Relaxed structures from a DFT study of perovskite SrTiO3 with 1 Nb for Ti and 1 N for O in 4 formula units; lowest arrangement found, stress-free

They can include metastable forms, forms that only their symmetry keeps from distorting, and reference structures, such as a clean host or a free molecule. Many lattices were held, and may come from another functional. Learned potentials proposed many of the starting structures, and made any amorphous part.

A crystal, started in the perovskite structure (1 N, 1 Nb, 11 O, 4 Sr and 3 Ti atoms), loosely relaxed in PBEsol with the lattice free:
20
Lattice="3.889 3.9977 -0.0027 3.8939 -4.0025 -0.0007 0.0034 0.0018 -7.8041" pbc="T T T"
O 2.184 -1.969 -7.76
O 5.561 -2.01 -7.761
Sr 3.915 3.912 -7.805
O 3.871 2.012 -6.082
Ti 1.95 1.886 -5.917
Ti 5.85 1.884 -5.861
O 1.94 0.017 -5.844
O 5.8 0.02 -5.834
O 3.862 -2.014 -5.587
Sr 3.872 -0.054 -3.961
Sr 3.903 3.941 -3.951
O 2.179 1.976 -3.893
O 5.55 2.031 -3.924
O 3.886 -1.883 -2.202
Nb 5.833 1.829 -1.962
Ti 1.946 1.937 -2.019
O 1.815 0.037 -1.919
N 5.896 -0.021 -1.938
O 3.85 1.924 -1.655
Sr 3.874 -0.08 -0.008

A crystal, started in the perovskite structure (NbSr4Ti3NO11), loosely relaxed in PBEsol with the lattice free:
{"group": "P4", "cell": {"a": 5.503, "c": 7.978}, "sites": [["N", "1a", 0, 0, 0.0039], ["Nb", "1a", 0, 0, 0.2385], ["O", "1a", 0, 0, 0.5083], ["O", "1b", 0.5, 0.5, 0.0026], ["O", "1b", 0.5, 0.5, 0.5026], ["O", "4d", 0.2077, 0.2996, 0.258], ["O", "4d", 0.2306, 0.728, 0.7525], ["Sr", "2c", 0, 0.5, 0.5139], ["Sr", "2c", 0, 0.5, 0.9952], ["Ti", "1a", 0, 0, 0.75], ["Ti", "1b", 0.5, 0.5, 0.2666], ["Ti", "1b", 0.5, 0.5, 0.7638]]}

A crystal, started in the perovskite structure (1 N, 1 Nb, 11 O, 4 Sr and 3 Ti atoms), relaxed in PBEsol with the lattice free:
20
Lattice="3.8871 3.8871 0 3.8874 -3.8874 0.0004 -0.0004 0.0004 -8.0207" pbc="T T T"
Sr 3.888 -0.015 -7.906
Sr 3.889 3.872 -7.907
O 3.903 -1.795 -6.036
O 1.79 0 -6.042
O 5.995 -0.021 -6.031
O 3.882 1.774 -6.038
Ti 5.83 1.925 -5.975
Ti 1.942 1.926 -5.913
O 1.949 -1.946 -4.076
O 1.949 1.926 -4.06
Sr 3.887 -0.016 -4.045
Sr 3.888 3.872 -4.046
O 3.92 -2.298 -2.071
O 2.292 0.017 -2.064
O 5.493 -0.04 -2.076
O 3.863 2.275 -2.069
Ti 1.946 1.929 -1.926
Nb 5.833 1.929 -1.873
O 1.947 1.938 -0.069
N 5.836 1.928 -0.017

A crystal, started in the perovskite structure (NbSr4Ti3NO11), relaxed in r2SCAN+rVV10 with the lattice free:
{"group": "P4", "cell": {"a": 5.512, "c": 8.03}, "sites": [["N", "1a", 0, 0, 0.0028], ["Nb", "1a", 0, 0, 0.2326], ["O", "1a", 0, 0, 0.5089], ["O", "1b", 0.5, 0.5, 0.0088], ["O", "1b", 0.5, 0.5, 0.5068], ["O", "4d", 0.2126, 0.295, 0.2584], ["O", "4d", 0.2362, 0.7334, 0.7528], ["Sr", "2c", 0, 0.5, 0.504], ["Sr", "2c", 0, 0.5, 0.9852], ["Ti", "1a", 0, 0, 0.7441], ["Ti", "1b", 0.5, 0.5, 0.2402], ["Ti", "1b", 0.5, 0.5, 0.7372]]}

A crystal, started in the perovskite structure (NbSr4Ti3NO11), relaxed in LDA with the lattice free:
{"group": "P4", "cell": {"a": 5.449, "c": 7.927}, "sites": [["N", "1a", 0, 0, 0.0009], ["Nb", "1a", 0, 0, 0.2357], ["O", "1a", 0, 0, 0.5062], ["O", "1b", 0.5, 0.5, 0.0064], ["O", "1b", 0.5, 0.5, 0.5043], ["O", "4d", 0.206, 0.3018, 0.257], ["O", "4d", 0.2291, 0.7264, 0.7516], ["Sr", "2c", 0, 0.5, 0.5065], ["Sr", "2c", 0, 0.5, 0.9871], ["Ti", "1a", 0, 0, 0.7469], ["Ti", "1b", 0.5, 0.5, 0.2427], ["Ti", "1b", 0.5, 0.5, 0.7397]]}
